Relaxed surfaces of TaSiGe (I4mm)

Miller indices refer to the conventional cell with roughly a = 3.3 Å, c = 8.5 Å. A slab's termination, or an adsorbate's site, needn't be the most stable one. Unless it was free, the lattice is the bulk crystal's, which may come from another functional.

A (001) slab (4 Ge, 4 Si and 4 Ta atoms), relaxed in r2SCAN with the first 4 atoms held:
12
Lattice="3.3249 0 0 0 3.3249 0 0 0 30.1039" pbc="T T F"
Ta 0 0 12.945
Ge 1.662 1.662 14.351
Si 0 0 15.753
Ta 1.662 1.662 17.096
Si 0 0 7.708
Ta 1.662 1.662 8.8
Ge 0 0 10.247
Si 1.662 1.662 11.61
Ge 0 0 18.497
Si 1.662 1.662 19.879
Ta 0 0 21.225
Ge 1.662 1.662 22.471

A (101) slab (5 Ge, 5 Si and 5 Ta atoms), relaxed in r2SCAN with the first 5 atoms held:
15
Lattice="3.3249 0 0 -1.6625 4.4719 0 0 0 29.3109" pbc="T T F"
Si 0 0.141 12.601
Ge 0 2.694 13.623
Ta 1.662 0.77 14.644
Si 1.662 3.377 15.688
Ge 0 1.458 16.71
Ge 1.662 0.666 7.57
Ta 1.662 3.196 8.515
Si 0 1.38 9.452
Ge 0 3.936 10.549
Ta 1.662 2.003 11.545
Ta 0 4.004 17.741
Si 1.662 2.128 18.778
Ge 0 0.214 19.831
Ta 0 2.825 20.791
Si 1.662 0.92 21.649

A (110) slab (7 Ge, 7 Si and 7 Ta atoms), relaxed in r2SCAN:
21
Lattice="4.7021 0 0 -2.3511 4.1514 0 0 0 29.0064" pbc="T T F"
Ge 2.351 1.34 7.348
Si 0 2.814 7.517
Ta 2.351 4.137 7.536
Ta 2.351 0.031 9.794
Ge 0 1.413 9.803
Si 2.351 2.834 9.792
Ta 0 0.017 12.138
Ge 2.351 1.419 12.168
Si 0 2.832 12.161
Ta 2.351 0.016 14.503
Ge 0 1.421 14.503
Si 2.351 2.831 14.503
Ge 2.351 1.419 16.838
Si 0 2.832 16.845
Ta 0 0.017 16.868
Ta 2.351 0.031 19.213
Ge 0 1.413 19.203
Si 2.351 2.834 19.215
Si 0 2.814 21.49
Ta 2.351 4.137 21.47
Ge 2.351 1.34 21.658

A (103) slab (7 Ge, 7 Si and 7 Ta atoms), relaxed in r2SCAN with the first 9 atoms held:
21
Lattice="3.3249 0 0 -1.6625 6.4891 0 0 0 27.6941" pbc="T T F"
Ta 1.662 1.382 11.704
Ge 0 3.56 11.722
Si 1.662 5.734 11.736
Ge 0 1.004 13.849
Ta 0 5.316 13.831
Si 1.662 3.179 13.863
Si 1.662 0.624 15.99
Ta 0 2.761 15.959
Ge 1.662 4.938 15.976
Ta -0.001 0.014 7.549
Ge 1.662 2.121 7.471
Si 0 4.487 7.562
Ta 1.662 3.928 9.525
Si 0 1.797 9.567
Ge 0 6.125 9.631
Ta 0 0.196 18.145
Ge 1.663 2.377 18.098
Si 0 4.551 18.113
Si 0.002 2.076 20.105
Ta 1.662 4.141 20.123
Ge -0.001 6.269 20.274

A (105) slab (10 Ge, 10 Si and 10 Ta atoms), relaxed in r2SCAN with the first 12 atoms held:
30
Lattice="3.3249 0 0 -1.6625 9.2913 0 0 0 29.2447" pbc="T T F"
Si 1.662 1.625 11.907
Ta 0 3.713 12.366
Ge 1.662 5.828 12.881
Si 0 7.942 13.392
Ta 0 0.738 13.851
Ge 1.662 2.854 14.367
Si 0 4.968 14.878
Ta 1.662 7.055 15.337
Ge 0 9.171 15.852
Si 0 1.993 16.364
Ta 1.662 4.08 16.822
Ge 0 6.196 17.338
Si 0 1.507 7.629
Ta 1.662 3.386 8.02
Ge 0 5.417 8.432
Si 1.662 7.613 9.087
Ta 1.663 0.391 9.355
Ge 0 2.509 9.965
Si 1.662 4.614 10.394
Ta 0 6.69 10.856
Ge 1.662 8.813 11.408
Si 1.663 8.297 17.873
Ta 1.663 1.09 18.324
Ge 0 3.207 18.797
Si 1.663 5.301 19.3
Ta 0 7.385 19.833
Ge 0 0.243 20.273
Si 1.663 2.445 20.679
Ta 0 4.4 21.184
Ge 1.664 6.335 21.699

A (102) slab (10 Ge, 10 Si and 10 Ta atoms), relaxed in r2SCAN with the first 12 atoms held:
30
Lattice="3.3249 0 0 0 10.6376 0 0 0 27.4546" pbc="T T F"
Ge 1.662 6.544 11.343
Ta 0 4.407 11.761
Si 1.662 2.32 12.219
Ge 0 0.186 12.64
Ta 1.662 8.687 13.059
Si 0 6.599 13.517
Ge 1.662 4.466 13.938
Ta 0 2.329 14.356
Si 1.662 0.241 14.814
Ge 0 8.745 15.236
Ta 1.662 6.608 15.654
Si 0 4.521 16.112
Ge 0 4.309 7.491
Ta 1.662 2.214 7.977
Si 0 0.236 8.4
Ge 1.662 8.541 8.799
Ta 0 6.425 9.19
Si 1.662 4.399 9.534
Ge 0 2.264 10.091
Ta 1.662 0.096 10.427
Si 0 8.667 10.901
Ge 1.662 2.385 16.526
Ta 0 0.264 16.995
Si 1.662 8.813 17.389
Ge 0 6.652 17.876
Ta 1.662 4.574 18.248
Si 0 2.482 18.54
Ge 1.662 0.312 19.16
Ta 0 8.831 19.44
Si 1.662 6.787 19.837
